Relaxed crystal structures

Ba2Lu2O5 (Pbam), relaxed in r2SCAN:
{"group": "Pbam", "cell": {"a": 6.141, "b": 12.097, "c": 4.147}, "sites": [["Ba", "4g", 0.2366, 0.1213, 0], ["Lu", "4h", 0.2485, 0.8676, 0.5], ["O", "2b", 0, 0, 0.5], ["O", "4g", 0.1804, 0.4067, 0], ["O", "4h", 0.0512, 0.7296, 0.5]]}
